Relaxed point defects in ZnGeSb2 (I-42d)

Each is one defect in a periodic cell, named by the atoms that it adds and removes. Nearby atoms may have rearranged, and its site needn't be the most stable one. Unless it was free, the lattice is the bulk crystal's, which may come from another functional.

One interstitial Fe atom (FeGe12Sb24Zn12, charge +4, atomic moments summing to 3.6 μB), loosely relaxed in r2SCAN:
49
Lattice="3.0594 -9.1782 -6.081 3.0594 9.1782 -6.081 9.1782 -3.0594 6.081" pbc="T T T"
Zn 6.13 -3.062 -9.136
Ge 9.177 -0.013 -9.116
Sb 4.647 -4.564 -7.6
Sb 7.638 -1.563 -7.635
Sb 4.603 1.557 -7.621
Zn 9.191 -3.029 -6.111
Ge 6.141 0.004 -6.086
Zn 9.177 3.03 -6.098
Zn 3.081 3.07 -6.104
Zn 3.07 9.16 -6.066
Ge 6.119 -6.142 -6.047
Ge 12.218 -0.013 -6.044
Sb 4.561 -7.674 -4.561
Sb 13.803 -4.595 -4.563
Sb 7.686 -4.545 -4.615
Sb 4.548 -1.52 -4.634
Sb 7.684 1.53 -4.562
Sb 4.555 4.602 -4.586
Sb 10.668 -1.55 -4.547
Ge 6.045 -3.084 -3.094
Ge 6.124 3.069 -3.057
Zn 3.077 -6.129 -3.049
Zn 9.052 -6.024 -2.964
Ge 12.246 -3.058 -3.039
Zn 3.15 -0.007 -3.03
Zn 9.169 -0.01 -3.033
Zn 9.175 6.104 -3.037
Sb 10.737 -4.635 -1.55
Sb 10.76 1.558 -1.616
Sb 10.656 -10.785 -1.481
Sb 7.651 -7.659 -1.521
Sb 4.583 -4.625 -1.525
Sb 7.653 -1.55 -1.509
Sb 1.56 -1.461 -1.531
Sb 4.61 1.531 -1.534
Sb 7.653 4.602 -1.539
Zn 12.244 -6.149 -0.029
Ge 9.168 -3.152 0.011
Ge 3.075 -3.049 -0.002
Zn 6.104 0.007 0.022
Fe 9.175 0.172 0.01
Ge 9.168 3.053 0.015
Sb 10.773 -7.678 1.483
Sb 7.575 -4.626 1.522
Sb 4.629 -1.533 1.525
Sb 10.686 -1.515 1.51
Sb 7.584 1.538 1.623
Ge 9.293 -6.06 2.963
Ge 9.157 -0.029 3.183

One interstitial Fe atom (FeGe12Sb24Zn12, atomic moments summing to 2.1 μB), relaxed in r2SCAN:
49
Lattice="3.0594 -9.1782 -6.081 3.0594 9.1782 -6.081 9.1782 -3.0594 6.081" pbc="T T T"
Zn 6.094 -3.055 -9.121
Sb 7.633 -1.546 -7.61
Sb 4.563 1.588 -7.615
Sb 4.611 -4.55 -7.539
Zn 3.081 -9.15 -6.09
Ge 6.157 -6.108 -6.058
Zn 9.188 -3.064 -6.128
Zn 3.059 -3.041 -6.053
Ge 6.093 0.02 -6.116
Sb 4.587 -7.643 -4.554
Sb 7.708 -4.569 -4.558
Sb 13.808 -4.55 -4.562
Sb 4.589 -1.535 -4.561
Sb 10.69 -1.538 -4.609
Sb 7.657 1.523 -4.589
Sb 4.555 4.603 -4.561
Ge 6.13 -9.19 -3.054
Ge 6.133 -3.07 -3.05
Ge 12.239 -3.037 -3.065
Zn 9.129 -0.063 -3.118
Ge 6.121 3.059 -3.076
Zn 3.074 -6.122 -3.049
Zn 9.145 -6.068 -2.985
Zn 3.138 -0.051 -2.995
Ge 12.248 3.018 -3.007
Sb 10.722 -10.739 -1.55
Sb 7.655 4.637 -1.584
Sb 7.641 -7.629 -1.513
Sb 4.589 -4.618 -1.519
Sb 10.743 -4.626 -1.537
Sb 1.534 -1.511 -1.506
Sb 7.655 -1.525 -1.513
Sb 4.593 1.528 -1.529
Sb 10.585 1.45 -1.547
Ge 9.2 -9.174 -0.028
Zn 6.118 -6.119 -0.004
Ge 3.069 -3.057 0
Ge 9.193 -3.11 -0.025
Zn 6.111 0.009 -0.038
Zn 12.225 -0.001 0.017
Ge 9.141 3.117 0.026
Fe 9.867 0.786 0.957
Sb 10.744 -7.653 1.529
Sb 7.641 -4.632 1.524
Sb 10.798 -1.659 1.523
Sb 4.63 -1.514 1.501
Sb 7.501 1.602 1.511
Zn 6.147 -3.057 2.978
Ge 9.267 -0.014 3.079

One interstitial Fe atom (FeGe12Sb24Zn12, charge -2, atomic moments summing to 2.1 μB), loosely relaxed in r2SCAN:
49
Lattice="3.0594 -9.1782 -6.081 3.0594 9.1782 -6.081 9.1782 -3.0594 6.081" pbc="T T T"
Zn 6.116 -3.098 -9.14
Ge 9.175 -0.054 -9.15
Sb 4.677 1.502 -7.69
Sb 4.606 -4.61 -7.59
Sb 7.675 -1.638 -7.604
Ge 6.158 -6.148 -6.091
Zn 9.187 -3.241 -6.114
Zn 3.102 -3.092 -6.078
Ge 6.092 -0.081 -6.134
Zn 3.216 2.948 -6.117
Sb 10.697 -1.637 -4.67
Sb 7.659 1.523 -4.669
Sb 4.574 -7.678 -4.588
Sb 13.801 -4.638 -4.608
Sb 4.484 -1.487 -4.551
Sb 4.594 4.566 -4.59
Sb 7.491 -4.47 -4.52
Sb 10.381 -7.36 -4.331
Zn 9.206 -0.043 -3.285
Zn 3.107 -6.091 -3.101
Ge 12.261 -3.1 -3.093
Ge 6.132 2.995 -3.081
Zn 3.079 0.054 -2.967
Ge 12.199 3.019 -2.997
Ge 6.244 -2.713 -2.913
Zn 8.856 -5.848 -2.833
Sb 4.662 -4.541 -1.656
Sb 10.718 -10.756 -1.558
Sb 7.7 4.521 -1.57
Sb 7.583 -7.671 -1.464
Sb 10.747 -4.654 -1.53
Sb 1.55 -1.533 -1.538
Sb 10.713 1.248 -1.549
Sb 4.651 1.467 -1.478
Sb 8.14 -1.014 -1.106
Ge 3.103 -3.108 -0.064
Ge 9.206 -9.211 -0.028
Zn 6.089 -6.019 -0.029
Ge 9.356 -3.052 0.035
Zn 0.017 -0.03 -0.035
Ge 9.157 2.943 0.018
Zn 6.158 0.102 0.167
Fe 9.27 0.577 0.691
Sb 10.723 -7.64 1.518
Sb 7.701 -4.572 1.486
Sb 4.635 -1.559 1.488
Sb 10.822 -1.493 1.558
Zn 6.138 -3.1 2.992
Ge 9.067 0.107 3.026

One interstitial Fe atom (FeGe12Sb24Zn12, charge -4), loosely relaxed in r2SCAN:
49
Lattice="3.0594 -9.1782 -6.081 3.0594 9.1782 -6.081 9.1782 -3.0594 6.081" pbc="T T T"
Zn 6.142 -2.926 -9.167
Ge 9.194 -0.033 -9.128
Sb 4.737 1.347 -7.74
Sb 7.783 -1.679 -7.602
Sb 4.717 -4.5 -7.548
Zn 3.097 -3.095 -6.07
Ge 6.206 -0.121 -6.107
Ge 12.205 -0.095 -6.1
Ge 5.979 6.069 -6.11
Ge 6.173 -6.107 -6.039
Zn 9.299 -3.067 -5.958
Zn 9.025 3.029 -5.96
Sb 4.156 4.5 -4.919
Sb 14.047 -4.273 -4.777
Sb 4.579 -7.687 -4.627
Sb 7.754 -4.629 -4.487
Sb 4.601 -1.567 -4.531
Sb 10.656 -1.452 -4.407
Sb 7.502 1.547 -4.443
Zn 3.1 -6.142 -3.101
Ge 12.247 -3.183 -3.141
Ge 12.24 2.918 -3.069
Ge 6.164 -3.102 -3.003
Zn 3.174 -0.001 -3.003
Ge 5.944 3.295 -3.044
Zn 9.09 -6.187 -2.851
Zn 9.135 0.139 -2.909
Zn 9.233 6.124 -2.858
Sb 10.729 -10.35 -1.835
Sb 1.535 -1.523 -1.646
Sb 4.556 -4.624 -1.503
Sb 10.699 -4.65 -1.468
Sb 4.652 1.535 -1.464
Sb 7.527 -7.644 -1.374
Sb 7.673 -1.539 -1.438
Sb 7.716 4.582 -1.38
Sb 10.811 1.452 -1.348
Zn 12.169 -0.528 -0.254
Ge 9.137 -3.173 0.101
Zn 6.062 -0.088 0.083
Ge 8.948 3.051 0.348
Fe 11.081 2.535 0.891
Sb 10.759 -7.706 1.447
Sb 7.531 -4.665 1.619
Sb 4.554 -1.672 1.551
Sb 10.71 -1.645 1.583
Sb 7.453 1.317 1.816
Ge 10.066 0.926 2.138
Zn 9.214 -2.755 5.622

One interstitial Fe atom (FeGe12Sb24Zn12, charge -3, atomic moments summing to 1.5 μB), loosely relaxed in r2SCAN:
49
Lattice="3.0594 -9.1782 -6.081 3.0594 9.1782 -6.081 9.1782 -3.0594 6.081" pbc="T T T"
Zn 6.126 -2.983 -9.106
Ge 9.198 -0.029 -9.12
Sb 4.68 1.49 -7.679
Sb 7.741 -1.627 -7.585
Sb 4.691 -4.556 -7.529
Zn 3.115 -3.098 -6.063
Ge 6.148 -0.072 -6.106
Ge 12.207 -0.122 -6.101
Ge 6.035 6.13 -6.107
Ge 6.175 -6.131 -6.038
Zn 9.269 -3.113 -6.031
Zn 9.063 3.056 -5.997
Sb 4.377 4.595 -4.726
Sb 4.582 -7.696 -4.612
Sb 13.929 -4.37 -4.562
Sb 7.743 -4.634 -4.493
Sb 4.577 -1.551 -4.515
Sb 10.623 -1.52 -4.475
Sb 7.544 1.538 -4.502
Zn 3.114 -6.131 -3.115
Ge 6.156 -3.093 -3.022
Ge 12.202 -3.095 -3.038
Zn 3.091 -0.009 -2.988
Zn 9.082 0.032 -3.035
Ge 6.029 3.158 -2.993
Zn 9.093 -6.196 -2.867
Zn 9.274 6.13 -2.843
Sb 10.778 -10.399 -1.75
Sb 1.459 -1.501 -1.57
Sb 10.707 1.494 -1.62
Sb 10.711 -4.668 -1.473
Sb 4.558 -4.607 -1.514
Sb 7.646 -1.525 -1.456
Sb 4.62 1.473 -1.454
Sb 7.544 -7.66 -1.376
Sb 7.735 4.562 -1.425
Zn 12.199 -0.193 -0.21
Ge 9.173 -3.125 0.042
Zn 6.07 -0.082 0.1
Ge 8.971 3.009 0.281
Fe 11.145 2.363 0.732
Sb 10.755 -7.714 1.433
Sb 10.793 -1.622 1.487
Sb 7.578 -4.618 1.574
Sb 4.6 -1.655 1.585
Sb 7.467 1.362 1.779
Ge 10.044 0.847 2.165
Ge 9.21 -6.201 2.947
Zn 9.073 -2.864 5.836

One interstitial Fe atom (FeGe12Sb24Zn12, charge -1, atomic moments summing to 1.6 μB), loosely relaxed in r2SCAN:
49
Lattice="3.0594 -9.1782 -6.081 3.0594 9.1782 -6.081 9.1782 -3.0594 6.081" pbc="T T T"
Zn 6.12 -3.102 -9.129
Ge 9.173 -0.025 -9.141
Sb 4.724 1.474 -7.684
Sb 4.59 -4.612 -7.611
Sb 7.704 -1.647 -7.613
Ge 6.157 -6.125 -6.099
Zn 9.226 -3.191 -6.113
Zn 3.115 -3.1 -6.066
Ge 6.147 -0.099 -6.112
Zn 3.278 2.946 -6.141
Sb 4.588 -7.645 -4.581
Sb 13.807 -4.653 -4.603
Sb 10.712 -1.607 -4.63
Sb 7.681 1.496 -4.598
Sb 4.597 4.563 -4.567
Sb 7.527 -4.452 -4.536
Sb 4.498 -1.48 -4.544
Sb 10.346 -7.391 -4.371
Zn 9.26 -0.023 -3.166
Zn 3.124 -6.08 -3.078
Ge 12.279 -3.108 -3.084
Ge 6.158 3.018 -3.06
Zn 3.063 0.094 -3.014
Ge 12.235 3.059 -3.021
Zn 8.873 -5.86 -2.859
Ge 6.178 -2.799 -2.929
Sb 4.641 -4.552 -1.577
Sb 10.83 1.317 -1.554
Sb 7.726 4.542 -1.551
Sb 10.729 -10.734 -1.545
Sb 7.576 -7.648 -1.459
Sb 10.763 -4.673 -1.538
Sb 1.544 -1.484 -1.531
Sb 4.637 1.488 -1.506
Sb 7.944 -1.234 -1.242
Ge 9.202 -9.189 -0.024
Zn 6.078 -6.062 0.018
Ge 3.072 -3.076 -0.041
Ge 9.308 -3.109 0.01
Zn 0.009 0 -0.006
Ge 9.167 2.941 0.017
Zn 6.131 0.066 0.114
Fe 9.198 0.536 0.6
Sb 10.732 -7.642 1.528
Sb 7.662 -4.578 1.516
Sb 4.615 -1.547 1.509
Sb 10.77 -1.484 1.471
Zn 6.138 -3.059 3.021
Ge 9.045 0.119 2.988

One interstitial Fe atom (FeGe12Sb24Zn12, charge +1, atomic moments summing to 2.9 μB), relaxed in r2SCAN:
49
Lattice="3.0594 -9.1782 -6.081 3.0594 9.1782 -6.081 9.1782 -3.0594 6.081" pbc="T T T"
Zn 6.095 -3.039 -9.139
Sb 7.661 -1.589 -7.617
Sb 4.647 1.509 -7.634
Sb 4.597 -4.536 -7.549
Ge 6.139 -6.126 -6.073
Zn 9.198 -3.088 -6.082
Ge 6.148 -0.031 -6.084
Zn 3.164 2.977 -6.138
Sb 13.788 -4.544 -4.591
Sb 10.677 -1.529 -4.563
Sb 7.677 1.54 -4.565
Sb 4.561 4.59 -4.581
Sb 4.569 -7.633 -4.541
Sb 7.663 -4.569 -4.547
Sb 4.553 -1.5 -4.547
Zn 3.067 -6.092 -3.057
Ge 6.117 -9.183 -3.047
Zn 9.133 -6.069 -2.989
Ge 6.092 -3.053 -3.044
Ge 12.219 -3.061 -3.04
Zn 3.075 0.04 -3.032
Zn 9.155 -0.012 -3.046
Ge 6.112 3.047 -3.04
Sb 10.707 -10.736 -1.516
Sb 7.638 -7.637 -1.506
Sb 4.582 -4.621 -1.512
Sb 10.705 -4.603 -1.503
Sb 1.536 -1.487 -1.538
Sb 7.636 -1.508 -1.526
Sb 4.597 1.501 -1.497
Sb 10.724 1.457 -1.508
Sb 7.667 4.597 -1.531
Ge 9.181 -9.18 -0.002
Zn 6.127 -6.112 -0.005
Zn 12.219 -6.081 0.031
Ge 3.059 -3.035 -0.032
Ge 9.171 -3.045 -0.015
Zn 0.055 0.036 -0.023
Zn 6.115 -0.032 -0.004
Ge 9.175 3.032 0.029
Sb 10.729 -7.648 1.524
Sb 7.627 -4.587 1.523
Sb 4.605 -1.543 1.539
Sb 10.733 -1.5 1.525
Fe 10.749 1.426 1.454
Sb 7.536 1.559 1.548
Ge 9.187 -6.117 3.042
Zn 6.135 -3.063 3.032
Ge 9.165 0.065 3.042

One interstitial Fe atom (FeGe12Sb24Zn12, charge +3, atomic moments summing to 3 μB), loosely relaxed in r2SCAN:
49
Lattice="3.0594 -9.1782 -6.081 3.0594 9.1782 -6.081 9.1782 -3.0594 6.081" pbc="T T T"
Zn 6.118 -3.019 -9.084
Ge 9.167 0.004 -9.098
Sb 4.605 -4.543 -7.563
Sb 7.647 -1.558 -7.595
Sb 4.639 1.522 -7.644
Zn 3.106 2.976 -6.156
Zn 9.178 -3.077 -6.06
Ge 12.233 0.005 -6.066
Ge 6.129 -6.131 -6.045
Ge 6.122 -0.014 -6.043
Sb 4.55 -7.653 -4.551
Sb 13.803 -4.55 -4.591
Sb 4.561 -1.539 -4.555
Sb 10.69 -1.544 -4.575
Sb 7.67 1.561 -4.571
Sb 4.54 4.589 -4.585
Sb 7.666 -4.571 -4.547
Zn 3.064 -6.093 -3.055
Zn 9.139 -0.038 -3.073
Zn 9.156 -6.097 -3.014
Ge 6.102 -3.068 -3.014
Ge 12.219 -3.073 -3.016
Zn 3.11 0.006 -3.026
Ge 6.101 3.038 -3.001
Sb 10.688 1.49 -1.576
Sb 10.684 -10.726 -1.528
Sb 7.648 -7.619 -1.518
Sb 4.564 -4.625 -1.515
Sb 10.689 -4.613 -1.517
Sb 1.542 -1.477 -1.543
Sb 7.644 -1.506 -1.529
Sb 4.584 1.491 -1.487
Sb 7.651 4.641 -1.546
Zn 6.121 -6.11 -0.006
Zn 12.216 -6.083 0.017
Ge 9.174 -3.052 0.003
Ge 3.045 -3.034 -0.011
Zn 0.03 0.036 -0.032
Zn 6.119 -0.045 0.004
Ge 9.168 3.035 0.03
Fe 10.896 1.523 1.387
Sb 10.738 -7.641 1.505
Sb 7.622 -4.595 1.511
Sb 4.591 -1.528 1.538
Sb 10.749 -1.528 1.539
Sb 7.572 1.518 1.539
Ge 9.203 -6.108 3.045
Zn 6.141 -3.061 3.03
Ge 9.194 0.031 3.054
